Relaxed point defects in In7ScO12 (R-3)

Each is one defect in a periodic cell, named by the atoms that it adds and removes. Nearby atoms may have rearranged, and its site needn't be the most stable one. Unless it was free, the lattice is the bulk crystal's, which may come from another functional.

One O vacancy (In42O71Sc6, charge +2), loosely relaxed in r2SCAN:
119
Lattice="8.2271 4.7499 0 8.2271 -4.7499 0 2.7424 -1.5833 -19.3711" pbc="T T T"
Sc 5.49 -3.153 -19.077
Sc 10.976 -3.148 -19.062
Sc 8.217 1.582 -19.123
O 14.545 -3.276 -18.281
O 9.103 -3.36 -18.168
O 11.755 -1.416 -18.184
O 17.165 -1.436 -18.207
O 9.328 0.077 -18.171
O 14.829 0.091 -18.191
O 12.097 -4.743 -18.124
O 6.241 -1.416 -18.129
O 11.85 1.438 -18.138
In 10.858 3.167 -17.483
In 8.244 -1.586 -17.36
In 13.727 -1.512 -17.377
In 5.595 0.167 -16.774
In 8.249 -4.747 -16.638
In 10.973 0.006 -16.628
O 10.261 -4.99 -15.796
O 7.412 -2.996 -15.763
O 12.914 -2.984 -15.8
O 9.847 -1.578 -15.776
O 15.351 -1.578 -15.774
O 7.403 -0.176 -15.782
O 12.909 -0.182 -15.753
O 10.266 1.828 -15.763
In 10.974 -3.165 -14.926
In 8.248 1.583 -14.916
In 13.827 1.411 -14.774
In 13.729 -1.655 -14.188
In 8.249 -1.577 -14.199
In 10.857 3.173 -14.094
O 11.827 -4.603 -13.429
O 9.343 -3.208 -13.377
O 6.274 -1.781 -13.404
O 11.779 -1.78 -13.363
O 9.075 0.196 -13.387
O 6.615 1.524 -13.363
O 12.106 1.615 -13.428
O 17.186 -1.755 -13.34
O 14.503 0.102 -13.259
In 10.989 -0.009 -12.473
In 8.219 -4.745 -12.405
In 5.49 -0.016 -12.45
In 10.972 -3.161 -11.775
In 8.221 1.566 -11.758
In 5.482 -3.163 -11.709
O 10.182 1.421 -10.956
O 9.87 -4.752 -10.922
O 7.419 -3.336 -10.903
O 12.905 -3.348 -10.933
O 4.654 -1.401 -10.933
O 10.145 -1.398 -10.94
O 15.65 -1.418 -10.889
O 7.113 -0.03 -10.929
O 12.59 -0.01 -10.93
In 8.237 -1.584 -10.008
In 13.711 -1.588 -10.021
In 10.963 3.168 -10.005
In 5.484 -0.001 -9.33
In 10.968 0.001 -9.342
In 16.451 -0.003 -9.307
O 9.045 -2.988 -8.475
O 6.595 -1.587 -8.477
O 12.079 -1.588 -8.486
O 3.554 -0.177 -8.47
O 9.039 -0.17 -8.478
O 14.512 -0.172 -8.474
O 6.297 1.76 -8.479
O 11.784 1.761 -8.483
O 9.341 3.16 -8.47
In 5.481 -3.165 -7.584
In 10.973 -3.166 -7.588
In 8.222 1.581 -7.585
In 8.227 -1.583 -6.902
In 13.708 -1.58 -6.907
In 10.968 3.164 -6.898
O 10.156 -4.574 -6.034
O 7.113 -3.164 -6.029
O 12.6 -3.162 -6.028
O 4.67 -1.76 -6.025
O 10.155 -1.761 -6.028
O 7.416 0.175 -6.029
O 12.896 0.176 -6.028
O 9.855 1.583 -6.025
O 7.41 2.988 -6.028
In 8.226 -4.749 -5.167
In 5.484 0.002 -5.165
In 10.966 -0.001 -5.158
In 5.48 -3.165 -4.476
In 10.967 -3.168 -4.48
In 8.228 1.583 -4.474
O 9.04 -3.347 -3.583
O 6.293 -1.407 -3.579
O 11.766 -1.408 -3.581
O 3.857 0.005 -3.586
O 9.337 0.005 -3.572
O 14.827 0.008 -3.592
O 6.298 1.404 -3.58
O 11.779 1.406 -3.58
O 9.035 3.346 -3.587
In 13.708 -1.576 -2.77
In 2.74 -1.581 -2.75
In 8.224 -1.589 -2.744
In 16.446 0.001 -2.05
In 5.49 0.001 -2.045
In 10.964 0.008 -2.032
O 12.927 -0.132 -1.178
O 4.629 1.758 -1.155
O 7.394 -2.992 -1.111
O 4.377 -1.59 -1.132
O 9.853 -1.62 -1.141
O 1.941 -0.143 -1.145
O 7.434 -0.147 -1.122
O 10.12 1.775 -1.125
O 7.129 3.135 -1.143
Sc 10.964 -3.164 -0.382
Sc 5.474 -3.154 -0.332
Sc 8.226 1.584 -0.314

One O vacancy (In42O71Sc6, charge +1, atomic moments summing to 0.6 μB), relaxed in r2SCAN:
119
Lattice="8.2271 4.7499 0 8.2271 -4.7499 0 2.7424 -1.5833 -19.3711" pbc="T T T"
Sc 10.973 -3.161 -19.061
Sc 8.209 1.567 -19.08
Sc 13.718 1.576 -19.068
O 12.077 -4.742 -18.165
O 9.095 -3.362 -18.188
O 14.554 -3.362 -18.212
O 6.267 -1.449 -18.177
O 11.765 -1.433 -18.201
O 17.192 -1.445 -18.206
O 14.823 0.049 -18.204
O 9.341 0.058 -18.184
O 11.84 1.421 -18.169
In 8.243 -1.585 -17.351
In 13.731 -1.576 -17.359
In 10.893 3.162 -17.438
In 5.509 0.009 -16.662
In 8.241 -4.743 -16.632
In 10.99 -0.001 -16.632
O 10.243 -4.971 -15.794
O 7.431 -2.988 -15.77
O 12.923 -2.993 -15.786
O 9.864 -1.578 -15.778
O 15.359 -1.579 -15.779
O 7.425 -0.179 -15.779
O 12.92 -0.171 -15.772
O 10.246 1.811 -15.767
In 5.513 -3.178 -14.878
In 10.989 -3.157 -14.916
In 8.239 1.582 -14.916
In 8.247 -1.577 -14.204
In 13.732 -1.59 -14.206
In 10.894 3.18 -14.132
O 11.81 -4.584 -13.391
O 9.353 -3.188 -13.368
O 11.79 -1.763 -13.351
O 6.296 -1.75 -13.363
O 9.064 0.198 -13.369
O 6.609 1.573 -13.353
O 12.086 1.615 -13.387
O 14.515 0.189 -13.339
O 8.988 3.006 -13.345
In 5.494 0.01 -12.457
In 10.983 -0.001 -12.468
In 8.21 -4.732 -12.441
In 5.486 -3.152 -11.76
In 10.97 -3.161 -11.778
In 8.225 1.586 -11.771
O 9.861 -4.75 -10.92
O 7.417 -3.333 -10.904
O 12.9 -3.341 -10.915
O 4.663 -1.395 -10.922
O 10.151 -1.398 -10.925
O 15.638 -1.401 -10.908
O 7.118 -0.004 -10.913
O 12.6 0.006 -10.922
O 10.17 1.419 -10.931
In 2.741 -1.577 -10.018
In 8.232 -1.578 -10.018
In 13.709 -1.58 -10.026
In 8.225 -4.748 -9.331
In 5.485 0.002 -9.337
In 10.969 0.007 -9.345
O 9.042 -2.987 -8.473
O 6.595 -1.582 -8.47
O 12.079 -1.581 -8.477
O 3.555 -0.175 -8.466
O 9.041 -0.171 -8.469
O 14.52 -0.173 -8.468
O 6.297 1.763 -8.474
O 11.783 1.764 -8.475
O 9.338 3.166 -8.471
In 5.482 -3.164 -7.59
In 10.97 -3.164 -7.592
In 8.224 1.584 -7.59
In 8.226 -1.582 -6.906
In 13.71 -1.581 -6.909
In 10.968 3.166 -6.904
O 10.156 -4.573 -6.032
O 7.114 -3.164 -6.026
O 12.599 -3.162 -6.027
O 4.669 -1.762 -6.024
O 10.154 -1.762 -6.025
O 7.414 0.176 -6.029
O 12.897 0.176 -6.03
O 9.855 1.585 -6.025
O 7.41 2.987 -6.025
In 5.482 0.001 -5.161
In 10.967 0 -5.158
In 16.452 -0.001 -5.162
In 10.967 -3.17 -4.474
In 8.225 1.581 -4.471
In 13.707 1.583 -4.473
O 9.038 -3.351 -3.586
O 6.294 -1.407 -3.586
O 11.773 -1.408 -3.588
O 3.856 -0.001 -3.589
O 9.337 -0.003 -3.582
O 14.824 0.002 -3.589
O 6.296 1.401 -3.582
O 11.778 1.401 -3.584
O 9.034 3.344 -3.591
In 8.224 -1.593 -2.737
In 13.708 -1.583 -2.748
In 10.965 3.164 -2.743
In 5.484 -0.005 -2.034
In 10.962 -0.003 -2.028
In 16.45 -0.005 -2.035
O 4.379 -1.618 -1.152
O 1.948 -0.151 -1.153
O 12.917 -0.151 -1.161
O 4.63 1.756 -1.153
O 7.383 -2.992 -1.136
O 9.862 -1.632 -1.147
O 7.436 -0.15 -1.14
O 10.115 1.767 -1.148
O 7.122 3.128 -1.148
Sc 10.969 -3.176 -0.332
Sc 8.226 1.579 -0.314
Sc 13.703 1.581 -0.321

One Sc vacancy (In42O72Sc5, charge -3), loosely relaxed in r2SCAN:
119
Lattice="8.2271 4.7499 0 8.2271 -4.7499 0 2.7424 -1.5833 -19.3711" pbc="T T T"
Sc 10.968 -3.166 -19.083
Sc 8.226 1.583 -19.043
O 12.055 -4.677 -18.182
O 9.114 -3.351 -18.186
O 14.574 -3.272 -18.195
O 11.74 -1.469 -18.184
O 17.305 -1.487 -18.197
O 9.259 0.007 -18.196
O 6.298 -1.267 -18.147
O 14.947 -0.065 -18.145
O 11.665 1.336 -18.147
In 2.815 -1.616 -17.397
In 8.164 -1.627 -17.395
In 13.707 -1.505 -17.394
In 5.514 0.045 -16.672
In 10.92 0.003 -16.671
In 16.479 -0.045 -16.673
O 10.162 -4.939 -15.748
O 7.45 -3.017 -15.734
O 12.912 -2.979 -15.749
O 9.847 -1.579 -15.747
O 15.354 -1.575 -15.688
O 4.383 -1.539 -15.732
O 7.408 -0.172 -15.691
O 12.861 -0.19 -15.731
O 10.161 1.752 -15.695
In 5.488 -3.165 -14.983
In 10.974 -3.166 -14.938
In 8.231 1.584 -14.889
In 2.75 -1.581 -14.234
In 8.228 -1.587 -14.235
In 13.712 -1.577 -14.234
O 11.779 -4.57 -13.319
O 9.345 -3.16 -13.317
O 6.3 -1.765 -13.323
O 11.789 -1.764 -13.313
O 9.029 0.162 -13.289
O 14.522 0.183 -13.326
O 6.591 1.605 -13.285
O 12.089 1.588 -13.325
O 9.064 2.988 -13.283
In 8.226 -4.747 -12.477
In 5.488 -0.003 -12.478
In 10.974 0.005 -12.478
In 5.488 -3.164 -11.805
In 10.971 -3.165 -11.789
In 8.231 1.584 -11.769
O 9.859 -4.743 -10.888
O 7.413 -3.343 -10.894
O 12.896 -3.347 -10.889
O 4.675 -1.408 -10.899
O 10.162 -1.407 -10.893
O 15.644 -1.403 -10.892
O 7.115 0.001 -10.888
O 12.603 0.005 -10.897
O 10.161 1.406 -10.884
In 2.745 -1.58 -10.02
In 8.23 -1.584 -10.019
In 13.711 -1.582 -10.028
In 8.226 -4.748 -9.335
In 5.485 -0.001 -9.337
In 10.971 0.002 -9.336
O 9.038 -2.987 -8.474
O 6.598 -1.585 -8.472
O 12.082 -1.587 -8.478
O 3.554 -0.175 -8.469
O 9.04 -0.178 -8.47
O 14.52 -0.176 -8.473
O 6.299 1.765 -8.48
O 11.785 1.764 -8.474
O 9.338 3.163 -8.474
In 5.485 -3.166 -7.574
In 10.967 -3.165 -7.575
In 8.225 1.581 -7.575
In 2.741 -1.583 -6.873
In 8.226 -1.582 -6.866
In 13.71 -1.582 -6.889
O 10.138 -4.568 -6.068
O 7.101 -3.179 -6.063
O 12.596 -3.169 -6.052
O 4.683 -1.75 -6.062
O 10.173 -1.765 -6.06
O 7.406 0.194 -6.065
O 12.893 0.181 -6.054
O 9.858 1.567 -6.065
O 7.416 2.988 -6.051
In 5.485 0.012 -5.145
In 10.975 -0.008 -5.144
In 16.437 -0.003 -5.146
In 10.947 -3.203 -4.415
In 5.455 -3.131 -4.414
In 8.266 1.589 -4.415
O 8.974 -3.302 -3.689
O 6.359 -1.373 -3.69
O 9.328 -0.075 -3.692
O 11.794 -1.424 -3.633
O 3.858 -0.036 -3.641
O 14.795 -0.006 -3.633
O 6.3 1.43 -3.63
O 11.742 1.418 -3.638
O 9.06 3.371 -3.642
In 8.222 -1.584 -2.691
In 13.706 -1.584 -2.7
In 10.964 3.168 -2.49
In 5.518 0.02 -2.026
In 10.963 -0.046 -2.027
In 16.411 0.023 -2.027
O 4.548 -1.67 -1.371
O 1.905 0.027 -1.369
O 9.991 1.643 -1.369
O 7.339 -2.972 -1.173
O 9.87 -1.658 -1.176
O 7.46 -0.123 -1.173
O 12.925 -0.145 -1.194
O 4.627 1.771 -1.192
O 7.12 3.122 -1.195
Sc 2.751 1.448 -0.277
Sc 13.589 1.641 -0.275
Sc 8.337 1.659 -0.276

One Sc vacancy (In42O72Sc5, charge -2, atomic moments summing to 0.8 μB), loosely relaxed in r2SCAN:
119
Lattice="8.2271 4.7499 0 8.2271 -4.7499 0 2.7424 -1.5833 -19.3711" pbc="T T T"
Sc 10.971 -3.167 -19.085
Sc 8.215 1.588 -19.066
O 12.07 -4.68 -18.183
O 9.113 -3.356 -18.181
O 14.574 -3.296 -18.195
O 17.287 -1.472 -18.192
O 11.737 -1.447 -18.187
O 6.338 -1.263 -18.166
O 14.95 -0.098 -18.16
O 9.297 0.033 -18.188
O 11.627 1.369 -18.174
In 2.787 -1.563 -17.361
In 8.203 -1.619 -17.373
In 13.703 -1.539 -17.381
In 5.517 0.039 -16.66
In 16.469 -0.028 -16.652
In 10.934 -0.012 -16.639
O 12.909 -2.977 -15.757
O 9.846 -1.59 -15.75
O 4.382 -1.55 -15.752
O 12.877 -0.182 -15.753
O 10.158 -4.934 -15.744
O 7.441 -3.004 -15.748
O 15.347 -1.579 -15.708
O 7.422 -0.177 -15.71
O 10.169 1.759 -15.721
In 5.49 -3.163 -14.953
In 10.977 -3.167 -14.914
In 8.233 1.586 -14.89
In 2.75 -1.584 -14.218
In 8.226 -1.585 -14.216
In 13.716 -1.577 -14.222
O 11.781 -4.571 -13.324
O 9.344 -3.163 -13.322
O 6.294 -1.763 -13.328
O 11.789 -1.761 -13.321
O 9.038 0.17 -13.306
O 14.524 0.186 -13.333
O 6.595 1.596 -13.303
O 12.09 1.583 -13.334
O 9.057 2.989 -13.299
In 8.226 -4.749 -12.467
In 5.488 0 -12.467
In 10.975 0.003 -12.465
In 5.488 -3.165 -11.791
In 10.971 -3.165 -11.778
In 8.23 1.585 -11.767
O 9.859 -4.747 -10.893
O 7.415 -3.343 -10.897
O 12.898 -3.346 -10.892
O 4.672 -1.407 -10.903
O 10.16 -1.406 -10.897
O 15.641 -1.403 -10.897
O 7.116 -0.001 -10.893
O 12.603 0.003 -10.899
O 10.161 1.406 -10.891
In 2.744 -1.581 -10.018
In 8.228 -1.584 -10.017
In 13.711 -1.583 -10.023
In 8.226 -4.749 -9.332
In 5.484 -0.002 -9.332
In 10.97 0.002 -9.332
O 9.038 -2.987 -8.474
O 6.597 -1.586 -8.472
O 12.081 -1.587 -8.476
O 3.552 -0.175 -8.468
O 9.038 -0.179 -8.469
O 14.52 -0.176 -8.471
O 6.298 1.763 -8.478
O 11.784 1.764 -8.473
O 9.337 3.162 -8.473
In 10.966 -3.166 -7.577
In 8.224 1.58 -7.578
In 13.711 1.583 -7.576
In 8.224 -1.584 -6.873
In 13.71 -1.583 -6.891
In 10.967 3.166 -6.878
O 10.139 -4.569 -6.064
O 7.101 -3.176 -6.053
O 4.679 -1.753 -6.057
O 10.168 -1.765 -6.052
O 7.408 0.191 -6.056
O 9.857 1.569 -6.06
O 12.596 -3.169 -6.046
O 12.894 0.179 -6.047
O 7.415 2.987 -6.044
In 5.483 0.008 -5.15
In 10.971 -0.006 -5.147
In 16.44 -0.003 -5.15
In 10.95 -3.201 -4.431
In 5.454 -3.137 -4.428
In 8.261 1.589 -4.431
O 8.984 -3.312 -3.673
O 6.346 -1.38 -3.673
O 9.33 -0.062 -3.67
O 11.789 -1.423 -3.625
O 3.855 -0.031 -3.632
O 14.798 -0.003 -3.625
O 6.301 1.424 -3.622
O 11.744 1.418 -3.624
O 9.056 3.365 -3.63
In 8.221 -1.589 -2.709
In 13.706 -1.584 -2.719
In 2.736 -1.579 -2.512
In 5.503 0.017 -2.042
In 10.969 -0.037 -2.037
In 16.416 0.016 -2.038
O 4.534 -1.666 -1.348
O 1.903 0.014 -1.342
O 9.998 1.652 -1.341
O 7.35 -2.977 -1.162
O 9.868 -1.646 -1.17
O 7.445 -0.137 -1.169
O 12.929 -0.146 -1.189
O 4.633 1.772 -1.184
O 7.116 3.12 -1.186
Sc 5.39 -3.106 -0.303
Sc 2.74 1.476 -0.309
Sc 8.307 1.612 -0.333

One In vacancy (In41O72Sc6, charge -3), loosely relaxed in r2SCAN:
119
Lattice="8.2271 4.7499 0 8.2271 -4.7499 0 2.7424 -1.5833 -19.3711" pbc="T T T"
Sc 5.487 -3.166 -19.323
Sc 10.97 -3.167 -19.079
Sc 8.225 1.58 -19.082
O 14.584 -3.326 -18.164
O 17.256 -1.472 -18.163
O 6.267 -1.426 -18.174
O 9.298 0.045 -18.16
O 14.829 0.042 -18.173
O 11.817 1.386 -18.178
O 12.071 -4.647 -18.131
O 9.135 -3.38 -18.134
O 11.704 -1.472 -18.131
In 2.781 -1.586 -17.394
In 8.211 -1.612 -17.392
In 13.699 -1.551 -17.394
In 5.504 0.006 -16.664
In 10.961 0.014 -16.663
In 16.453 -0.016 -16.664
O 12.921 -2.988 -15.753
O 10.152 -4.943 -15.75
O 7.435 -3.001 -15.748
O 4.377 -1.562 -15.745
O 9.85 -1.566 -15.748
O 15.34 -1.574 -15.741
O 7.412 -0.185 -15.74
O 12.885 -0.185 -15.746
O 10.169 1.762 -15.746
In 5.488 -3.166 -14.942
In 10.973 -3.165 -14.946
In 8.23 1.584 -14.922
In 2.745 -1.581 -14.231
In 8.232 -1.585 -14.23
In 13.712 -1.583 -14.232
O 11.782 -4.568 -13.342
O 9.344 -3.168 -13.339
O 6.301 -1.763 -13.335
O 11.784 -1.761 -13.335
O 9.038 0.177 -13.331
O 14.523 0.178 -13.339
O 6.599 1.588 -13.328
O 12.086 1.587 -13.339
O 9.047 2.987 -13.326
In 8.229 -4.75 -12.474
In 5.485 -0.002 -12.474
In 10.973 0.003 -12.474
In 5.488 -3.164 -11.789
In 10.969 -3.165 -11.79
In 8.23 1.581 -11.781
O 9.861 -4.753 -10.911
O 7.421 -3.342 -10.917
O 12.9 -3.348 -10.919
O 4.668 -1.407 -10.916
O 10.153 -1.403 -10.922
O 15.643 -1.404 -10.923
O 7.115 -0.006 -10.916
O 12.6 0.001 -10.921
O 10.161 1.408 -10.908
In 2.743 -1.583 -10.002
In 8.228 -1.584 -10.019
In 13.711 -1.585 -10.043
In 8.23 -4.751 -9.332
In 5.48 -0.004 -9.332
In 10.969 0.003 -9.332
O 9.042 -2.983 -8.494
O 6.6 -1.592 -8.493
O 12.073 -1.604 -8.522
O 3.55 -0.179 -8.48
O 9.033 -0.18 -8.489
O 14.512 -0.164 -8.518
O 6.316 1.762 -8.523
O 11.783 1.764 -8.487
O 9.339 3.161 -8.486
In 5.483 -3.166 -7.573
In 10.966 -3.17 -7.572
In 8.229 1.578 -7.572
In 8.225 -1.586 -6.869
In 13.711 -1.585 -6.925
In 10.968 3.164 -6.825
O 10.116 -4.557 -6.091
O 7.104 -3.174 -6.052
O 12.609 -3.166 -6.103
O 4.707 -1.741 -6.089
O 7.412 0.185 -6.056
O 12.894 0.164 -6.106
O 9.858 1.538 -6.09
O 7.404 2.991 -6.098
O 10.163 -1.772 -6.049
In 5.499 0.028 -5.132
In 10.985 -0.036 -5.132
In 16.413 -0.004 -5.13
In 10.97 -3.254 -4.418
In 8.291 1.622 -4.419
In 13.635 1.621 -4.419
O 3.952 0.03 -3.683
O 11.762 1.3 -3.682
O 8.95 3.405 -3.68
O 9.019 -3.313 -3.614
O 11.771 -1.465 -3.589
O 6.336 -1.411 -3.619
O 9.313 -0.036 -3.617
O 14.774 0.031 -3.589
O 6.341 1.426 -3.586
In 8.224 -1.588 -2.694
In 13.706 -1.585 -2.733
In 5.351 -0.065 -2.082
In 16.568 -0.085 -2.079
In 10.977 0.143 -2.081
O 7.427 -3.035 -1.138
O 9.881 -1.552 -1.139
O 7.368 -0.167 -1.141
O 12.916 -0.152 -1.139
O 4.637 1.763 -1.141
O 7.118 3.131 -1.141
O 4.517 -1.634 -1.002
O 1.891 -0.025 -0.998
O 10.041 1.652 -0.997
Sc 5.524 -3.187 -0.311
Sc 10.963 -3.127 -0.313
Sc 8.191 1.556 -0.312

One In vacancy (In41O72Sc6, charge -2, atomic moments summing to 0.8 μB), loosely relaxed in r2SCAN:
119
Lattice="8.2271 4.7499 0 8.2271 -4.7499 0 2.7424 -1.5833 -19.3711" pbc="T T T"
Sc 5.487 -3.168 -19.315
Sc 10.972 -3.165 -19.067
Sc 8.226 1.581 -19.064
O 14.582 -3.325 -18.177
O 17.261 -1.47 -18.176
O 6.27 -1.424 -18.189
O 9.301 0.043 -18.172
O 14.828 0.039 -18.186
O 11.814 1.389 -18.191
O 12.072 -4.653 -18.146
O 9.13 -3.375 -18.148
O 11.712 -1.468 -18.144
In 2.781 -1.586 -17.383
In 8.21 -1.61 -17.383
In 13.702 -1.552 -17.384
In 5.503 0.005 -16.66
In 10.963 0.013 -16.658
In 16.454 -0.014 -16.66
O 10.154 -4.942 -15.757
O 7.433 -3 -15.755
O 12.92 -2.987 -15.761
O 4.378 -1.564 -15.752
O 9.85 -1.568 -15.757
O 12.887 -0.184 -15.753
O 10.168 1.763 -15.754
O 15.342 -1.576 -15.749
O 7.414 -0.184 -15.748
In 5.488 -3.167 -14.94
In 10.974 -3.165 -14.944
In 8.231 1.584 -14.919
In 2.746 -1.581 -14.231
In 8.231 -1.585 -14.23
In 13.713 -1.583 -14.232
O 11.783 -4.568 -13.343
O 9.344 -3.168 -13.34
O 6.301 -1.763 -13.336
O 11.784 -1.762 -13.336
O 9.037 0.176 -13.332
O 14.523 0.178 -13.34
O 6.599 1.589 -13.33
O 12.086 1.587 -13.34
O 9.047 2.987 -13.327
In 8.228 -4.751 -12.478
In 5.486 -0.001 -12.478
In 10.972 0.002 -12.478
In 5.487 -3.165 -11.793
In 10.97 -3.166 -11.795
In 8.229 1.582 -11.785
O 9.86 -4.75 -10.907
O 7.417 -3.344 -10.911
O 12.898 -3.349 -10.91
O 4.67 -1.408 -10.911
O 10.155 -1.406 -10.916
O 15.643 -1.406 -10.915
O 7.115 -0.003 -10.909
O 12.6 0.002 -10.914
O 10.158 1.406 -10.902
In 2.743 -1.583 -10.016
In 8.228 -1.584 -10.028
In 13.711 -1.585 -10.042
In 8.229 -4.751 -9.344
In 5.482 -0.004 -9.341
In 10.969 0 -9.342
O 9.04 -2.988 -8.482
O 6.598 -1.59 -8.483
O 12.076 -1.596 -8.501
O 3.554 -0.182 -8.469
O 9.036 -0.179 -8.481
O 14.52 -0.171 -8.496
O 6.307 1.761 -8.502
O 11.776 1.761 -8.479
O 9.341 3.168 -8.475
In 10.967 -3.171 -7.581
In 8.229 1.582 -7.589
In 13.706 1.582 -7.585
In 8.228 -1.583 -6.891
In 13.712 -1.586 -6.92
In 10.969 3.16 -6.857
O 10.133 -4.567 -6.061
O 12.602 -3.166 -6.078
O 4.692 -1.753 -6.067
O 7.404 0.18 -6.058
O 12.907 0.168 -6.082
O 9.851 1.551 -6.067
O 7.412 2.988 -6.07
O 7.101 -3.16 -6.044
O 10.161 -1.767 -6.044
In 5.486 0.008 -5.153
In 16.424 0.012 -5.163
In 10.989 -0.021 -5.141
In 8.252 1.57 -4.457
In 10.96 -3.2 -4.434
In 5.446 -3.142 -4.433
O 3.94 0.067 -3.653
O 11.797 1.306 -3.659
O 8.922 3.369 -3.652
O 9.016 -3.335 -3.615
O 6.328 -1.402 -3.624
O 11.772 -1.436 -3.589
O 9.321 -0.031 -3.623
O 14.813 -0.007 -3.6
O 6.305 1.415 -3.6
In 8.226 -1.588 -2.695
In 13.694 -1.587 -2.71
In 10.97 0.128 -2.054
In 8.323 -4.797 -2.023
In 5.378 -0.072 -2.041
O 7.41 -3.016 -1.152
O 9.879 -1.566 -1.155
O 7.383 -0.16 -1.156
O 12.921 -0.152 -1.151
O 7.121 3.13 -1.163
O 4.643 1.76 -1.15
O 4.505 -1.642 -1.023
O 1.9 -0.031 -1.02
O 10.04 1.665 -1.02
Sc 10.968 -3.135 -0.306
Sc 8.2 1.563 -0.302
Sc 13.739 1.567 -0.3

One interstitial O atom (In42O73Sc6, charge -2), loosely relaxed in r2SCAN:
121
Lattice="8.2271 4.7499 0 8.2271 -4.7499 0 2.7424 -1.5833 -19.3711" pbc="T T T"
Sc 5.498 -3.149 -19.053
Sc 8.241 1.606 -19.04
Sc 10.914 -3.281 -18.786
O 8.852 -3.165 -18.471
O 12.252 -4.859 -18.385
O 14.579 -3.323 -18.228
O 6.294 -1.432 -18.223
O 11.747 -1.445 -18.163
O 17.216 -1.423 -18.198
O 9.347 0.089 -18.178
O 14.804 0.055 -18.192
O 11.838 1.418 -18.195
In 2.761 -1.525 -17.382
In 13.728 -1.558 -17.321
In 8.215 -1.527 -17.334
O 10.476 -4.196 -16.874
In 5.459 0.039 -16.669
In 8.339 -4.693 -16.569
In 10.955 0.045 -16.609
O 12.893 -2.968 -15.757
O 7.378 -2.921 -15.791
O 15.325 -1.565 -15.769
O 7.382 -0.113 -15.761
O 12.879 -0.139 -15.762
O 10.139 1.857 -15.778
O 4.301 -1.508 -15.732
O 9.815 -1.509 -15.744
In 10.861 -3.233 -14.956
In 5.46 -3.134 -14.91
In 8.216 1.635 -14.831
O 9.415 -4.875 -14.723
In 13.683 -1.582 -14.217
In 8.191 -1.54 -14.215
In 10.918 3.167 -14.134
O 14.546 0.182 -13.36
O 11.781 -4.549 -13.322
O 6.255 -1.754 -13.339
O 11.777 -1.749 -13.334
O 9.009 0.165 -13.296
O 6.564 1.595 -13.291
O 12.068 1.567 -13.319
O 9.301 -2.89 -13.089
O 9.087 2.778 -13.102
In 8.346 -4.754 -12.696
In 5.466 -0.005 -12.463
In 10.937 -0.015 -12.443
In 10.98 -3.144 -11.772
In 13.743 1.543 -11.793
In 8.193 1.546 -11.682
O 9.879 -4.775 -10.928
O 7.42 -3.369 -10.899
O 12.897 -3.366 -10.86
O 4.675 -1.441 -10.893
O 15.613 -1.404 -10.905
O 7.101 -0.053 -10.87
O 12.607 -0.003 -10.877
O 10.206 -1.409 -10.806
O 10.148 1.354 -10.813
In 8.248 -1.634 -10.039
In 13.712 -1.591 -10.021
In 10.969 3.141 -10.042
In 16.455 -0.026 -9.419
In 5.488 -0.036 -9.332
In 10.981 -0.014 -9.3
O 9.039 -3.033 -8.454
O 3.557 -0.201 -8.451
O 6.305 1.729 -8.455
O 9.338 3.153 -8.462
O 6.601 -1.613 -8.445
O 12.094 -1.602 -8.429
O 9.036 -0.206 -8.432
O 14.544 -0.206 -8.437
O 11.798 1.747 -8.437
In 10.969 -3.193 -7.58
In 8.234 1.564 -7.579
In 13.728 1.55 -7.572
In 8.229 -1.609 -6.897
In 13.721 -1.614 -6.891
In 10.977 3.144 -6.9
O 10.163 -4.602 -6.012
O 7.122 -3.188 -6.007
O 12.605 -3.197 -6.02
O 4.68 -1.784 -6.007
O 10.163 -1.79 -6.021
O 12.911 0.149 -6.013
O 7.415 0.153 -6.02
O 9.868 1.556 -6.023
O 7.422 2.961 -6.011
In 5.492 -0.026 -5.119
In 10.977 -0.032 -5.137
In 16.458 -0.023 -5.129
In 10.969 -3.188 -4.443
In 8.236 1.545 -4.443
In 13.721 1.565 -4.435
O 9.034 -3.355 -3.574
O 6.324 -1.433 -3.569
O 11.802 -1.432 -3.591
O 3.869 -0.019 -3.594
O 9.35 -0.042 -3.596
O 14.835 -0.022 -3.581
O 6.305 1.38 -3.587
O 11.773 1.379 -3.606
O 9.036 3.322 -3.598
In 13.734 -1.611 -2.703
In 10.964 3.143 -2.737
In 8.243 -1.601 -2.614
In 5.504 -0.046 -1.972
In 10.973 -0.012 -1.996
In 16.465 -0.01 -1.981
O 4.335 -1.672 -1.239
O 9.888 -1.617 -1.152
O 1.991 -0.163 -1.219
O 12.934 -0.159 -1.178
O 7.457 -0.145 -1.154
O 4.701 1.748 -1.159
O 10.104 1.75 -1.157
O 7.151 3.114 -1.151
O 7.391 -3.017 -1.092
Sc 11.005 -3.166 -0.365
Sc 5.457 -3.146 -0.286
Sc 8.236 1.533 -0.272
